Relaxed point defects in SiAu2Al3 (Pn-3m)

Each is one defect in a periodic cell, named by the atoms that it adds and removes. Nearby atoms may have rearranged, and its site needn't be the most stable one. Unless it was free, the lattice is the bulk crystal's, which may come from another functional.

One interstitial H atom (Al24Au16HSi8), relaxed in r2SCAN with the lattice free:
49
Lattice="5.9978 5.9978 5.8284 -5.8285 5.9978 -5.9978 -5.9978 5.8285 5.9978" pbc="T T T"
Au -5.825 8.925 -3.06
Al -4.379 4.475 -1.552
Al -7.33 7.426 -1.552
Si -1.432 4.503 -1.528
Al -4.43 7.375 -1.524
Si -7.302 10.373 -1.528
H -1.853 9.952 -1.107
Au -5.825 11.906 -0.08
Au -2.935 2.959 -0.025
Au -8.847 8.87 -0.025
Au -3.042 8.763 0.082
Al -1.362 10.443 1.32
Al 1.516 4.438 1.448
Al -1.408 4.475 1.42
Al -7.33 10.397 1.42
Al 1.59 10.436 1.352
Al -7.367 13.322 1.448
Al -1.369 13.395 1.352
Si -4.48 7.325 1.52
Al -1.435 7.375 1.47
Al -4.43 10.37 1.47
Au 0.101 8.925 2.865
Au -8.878 11.809 2.937
Au -2.88 11.906 2.865
Au -2.956 5.868 2.977
Au -5.937 8.85 2.977
Si -1.432 10.373 4.342
Al 1.548 4.445 4.4
Al -1.408 7.426 4.37
Al 1.516 7.398 4.407
Al -4.379 10.398 4.37
Al -4.408 13.322 4.407
Al -7.36 13.353 4.4
Al -4.42 4.375 4.47
Al -7.43 7.386 4.47
Al -4.455 7.351 4.484
Au 0.06 11.866 5.824
Au -2.935 8.87 5.887
Au -5.897 11.809 5.918
Au -5.935 5.87 6.021
Si 1.553 7.411 7.313
Al -1.432 10.373 7.288
Al 1.543 10.359 7.323
Al -1.446 13.348 7.323
Si -4.394 13.358 7.313
Si -4.445 7.361 7.432
Au 0.063 8.822 8.804
Au -2.983 11.868 8.804
Si -1.146 10.659 10.013
